Relaxed structures: Fm-3m Ag(111) on F-43m ZnS(111)A

7 cells of Ag(111) on 4 of ZnS(111)A, with [3-1-2] along [10-1]; the film is strained by −0.6% and −0.6% in the plane and +0.6% along its normal. The learned potential PET-MAD placed the film on the substrate, for up to three pairs of terminations. DFT then relaxed up to 6 Å on each side of the interface, with the rest of the substrate held and the rest of the film rigid, and the same atoms of each slab alone.

The slab of F-43m ZnS(111)A alone (32 S and 32 Zn atoms), relaxed in r2SCAN+rVV10:
64
Lattice="7.595 0 0 -3.7975 6.5775 0 0 0 35.84" pbc="T T F"
Zn -0.002 6.574 6.573
S 3.798 4.388 7.306
S 1.969 1.057 7.391
S 5.622 1.058 7.383
S 0.003 4.468 7.404
Zn -0.002 2.191 7.974
Zn 3.796 2.352 8.286
Zn -2.036 5.405 8.291
Zn 2.04 5.409 8.289
S 0 2.194 10.381
S 3.797 2.2 10.585
S -1.904 5.479 10.59
S 1.905 5.481 10.587
Zn 0.001 0.033 11.301
Zn 3.798 0.003 11.307
Zn -1.873 3.274 11.3
Zn 1.873 3.276 11.299
S 0 0 13.626
S 3.798 0 13.626
S -1.899 3.289 13.626
S 1.899 3.289 13.626
Zn 1.899 1.096 14.401
Zn 5.696 1.096 14.401
Zn 0 4.385 14.401
Zn 3.797 4.385 14.401
S 1.899 1.096 16.727
S 5.696 1.096 16.727
S 0 4.385 16.727
S 3.797 4.385 16.727
Zn 0 2.192 17.502
Zn 3.797 2.192 17.502
Zn -1.899 5.481 17.502
Zn 1.899 5.481 17.502
S 0 2.192 19.827
S 3.797 2.192 19.827
S -1.899 5.481 19.827
S 1.899 5.481 19.827
Zn 0 0 20.602
Zn 3.798 0 20.602
Zn -1.899 3.289 20.602
Zn 1.899 3.289 20.602
S 0 0 22.928
S 3.798 0 22.928
S -1.899 3.289 22.928
S 1.899 3.289 22.928
Zn 1.899 1.096 23.703
Zn 5.696 1.096 23.703
Zn 0 4.385 23.703
Zn 3.797 4.385 23.703
S 1.894 1.09 26.02
S 5.702 1.091 26.02
S 0.001 4.381 26.036
S 3.798 4.389 26.02
Zn 3.797 2.191 26.745
Zn 0 2.175 26.849
Zn -1.91 5.485 26.849
Zn 1.912 5.486 26.847
S 3.801 2.192 29.123
S 0.002 2.034 29.168
S -2.033 5.559 29.169
S 2.041 5.56 29.167
Zn -1.783 3.354 29.267
Zn 1.787 3.354 29.264
Zn 0.004 6.445 29.265

The strained slab of Fm-3m Ag(111) alone (35 Ag atoms), relaxed in r2SCAN+rVV10:
35
Lattice="7.595 0 0 -3.7975 6.5775 0 0 0 23.04" pbc="T T F"
Ag 2.728 0.923 6.785
Ag 5.441 1.862 6.786
Ag 0.558 2.801 6.785
Ag 3.272 3.741 6.787
Ag -1.612 4.681 6.785
Ag 1.102 5.621 6.785
Ag -3.782 6.559 6.785
Ag 5.985 0.293 9.16
Ag 1.099 1.233 9.161
Ag 3.812 2.173 9.165
Ag -1.071 3.115 9.163
Ag 1.643 4.052 9.164
Ag 4.355 4.994 9.161
Ag -0.525 5.932 9.163
Ag 4.353 0.609 11.521
Ag -0.53 1.549 11.521
Ag 2.183 2.489 11.521
Ag 4.895 3.428 11.521
Ag 0.013 4.368 11.521
Ag 2.725 5.308 11.521
Ag -2.157 6.247 11.521
Ag 2.73 0.922 13.883
Ag 5.442 1.861 13.883
Ag 0.559 2.801 13.883
Ag 3.272 3.741 13.883
Ag -1.611 4.68 13.883
Ag 1.102 5.62 13.883
Ag -3.78 6.56 13.883
Ag 5.982 0.297 16.256
Ag 1.1 1.236 16.256
Ag 3.812 2.176 16.256
Ag -1.07 3.116 16.256
Ag 1.642 4.055 16.256
Ag 4.355 4.995 16.256
Ag -0.528 5.935 16.256

The interface (35 Ag, 32 S and 32 Zn atoms), relaxed in r2SCAN+rVV10:
99
Lattice="7.595 0 0 -3.7975 6.5775 0 0 0 48" pbc="T T F"
S 1.9 1.062 6.513
S -0.032 4.409 6.515
S 3.834 4.409 6.514
Zn 0.385 2.419 7.447
Zn 3.415 2.419 7.445
Zn 1.9 5.043 7.446
Zn -1.897 5.488 7.388
S -0.017 2.185 9.711
S 3.81 2.186 9.71
S -1.898 5.483 9.733
S 1.898 5.5 9.71
Zn -1.901 3.311 10.489
Zn 1.896 3.291 10.501
Zn -3.78 6.568 10.49
Zn -0.018 6.57 10.489
S 0 0 12.818
S 3.798 0 12.818
S -1.899 3.289 12.818
S 1.899 3.289 12.818
Zn 1.899 1.096 13.593
Zn 5.696 1.096 13.593
Zn 0 4.385 13.593
Zn 3.797 4.385 13.593
S 1.899 1.096 15.919
S 5.696 1.096 15.919
S 0 4.385 15.919
S 3.797 4.385 15.919
Zn 0 2.192 16.694
Zn 3.797 2.192 16.694
Zn -1.899 5.481 16.694
Zn 1.899 5.481 16.694
S 0 2.192 19.02
S 3.797 2.192 19.02
S -1.899 5.481 19.02
S 1.899 5.481 19.02
Zn 0 0 19.795
Zn 3.798 0 19.795
Zn -1.899 3.289 19.795
Zn 1.899 3.289 19.795
S 0 0 22.12
S 3.798 0 22.12
S -1.899 3.289 22.12
S 1.899 3.289 22.12
Zn 1.899 1.096 22.895
Zn 5.696 1.096 22.895
Zn 0 4.385 22.895
Zn 3.797 4.385 22.895
S 1.934 1.107 25.212
S 5.665 1.117 25.212
S 3.791 4.343 25.212
S 0 4.382 25.232
Zn 0.006 2.154 25.947
Zn -1.933 5.49 25.947
Zn 1.926 5.501 25.948
Zn 3.796 2.189 26.13
S 0.018 2.034 28.249
S -2.043 5.535 28.251
S 2.019 5.567 28.251
S 3.795 2.187 28.538
Zn -1.757 3.342 28.955
Zn 1.773 3.376 28.963
Zn -0.021 6.417 28.959
Zn 3.793 6.574 29.596
S -0.007 4.376 30.464
Ag 5.987 0.283 31.902
Ag 1.032 1.23 31.903
Ag 4.333 5.048 31.904
Ag 3.787 2.182 31.992
Ag -1.224 3.038 32.128
Ag 1.755 3.999 32.13
Ag -0.573 6.097 32.124
Ag 2.666 0.954 34.396
Ag 5.406 1.826 34.391
Ag 0.525 2.802 34.407
Ag 3.286 3.762 34.392
Ag -1.642 4.701 34.406
Ag 1.083 5.624 34.403
Ag 3.785 6.566 34.372
Ag 4.33 0.626 36.755
Ag -0.553 1.566 36.755
Ag 2.16 2.506 36.755
Ag 4.872 3.445 36.755
Ag -0.01 4.385 36.755
Ag 2.702 5.324 36.755
Ag -2.18 6.264 36.755
Ag 5.959 0.309 39.117
Ag 1.076 1.248 39.117
Ag 3.789 2.188 39.117
Ag -1.094 3.128 39.117
Ag 1.619 4.067 39.117
Ag 4.331 5.007 39.117
Ag -0.551 5.947 39.117
Ag 2.704 0.938 41.489
Ag 5.416 1.878 41.489
Ag 0.534 2.817 41.489
Ag 3.246 3.757 41.489
Ag -1.636 4.697 41.489
Ag 1.076 5.636 41.489
Ag 3.789 6.576 41.489

The slab of F-43m ZnS(111)A alone (32 S and 32 Zn atoms), relaxed in r2SCAN+rVV10:
64
Lattice="7.595 0 0 -3.7975 6.5775 0 0 0 38.4" pbc="T T F"
S 1.9 1.062 7.099
S -0.032 4.409 7.101
S 3.834 4.409 7.1
Zn 0.385 2.419 8.033
Zn 3.415 2.419 8.031
Zn 1.9 5.043 8.031
Zn -1.897 5.488 7.974
S -0.017 2.185 10.297
S 3.81 2.186 10.295
S -1.898 5.483 10.319
S 1.898 5.5 10.296
Zn -1.901 3.311 11.075
Zn 1.896 3.291 11.087
Zn -3.78 6.568 11.076
Zn -0.018 6.57 11.075
S 0 0 13.404
S 3.798 0 13.404
S -1.899 3.289 13.404
S 1.899 3.289 13.404
Zn 1.899 1.096 14.179
Zn 5.696 1.096 14.179
Zn 0 4.385 14.179
Zn 3.797 4.385 14.179
S 1.899 1.096 16.505
S 5.696 1.096 16.505
S 0 4.385 16.505
S 3.797 4.385 16.505
Zn 0 2.192 17.28
Zn 3.797 2.192 17.28
Zn -1.899 5.481 17.28
Zn 1.899 5.481 17.28
S 0 2.192 19.606
S 3.797 2.192 19.606
S -1.899 5.481 19.606
S 1.899 5.481 19.606
Zn 0 0 20.381
Zn 3.798 0 20.381
Zn -1.899 3.289 20.381
Zn 1.899 3.289 20.381
S 0 0 22.706
S 3.798 0 22.706
S -1.899 3.289 22.706
S 1.899 3.289 22.706
Zn 1.899 1.096 23.481
Zn 5.696 1.096 23.481
Zn 0 4.385 23.481
Zn 3.797 4.385 23.481
S 1.964 1.133 25.822
S 5.633 1.132 25.822
S 3.798 4.31 25.822
S 0.001 4.384 25.764
Zn 0.001 2.179 26.462
Zn -1.91 5.487 26.462
Zn 1.911 5.487 26.462
Zn 3.799 2.191 26.949
S 0.002 2.192 28.77
S -1.897 5.482 28.77
S 1.903 5.482 28.771
Zn 0.002 0 28.992
S 3.8 2.194 29.408
Zn -1.662 3.424 29.886
Zn 1.668 3.423 29.886
Zn 0.003 6.309 29.884
S 0.003 4.387 31.327
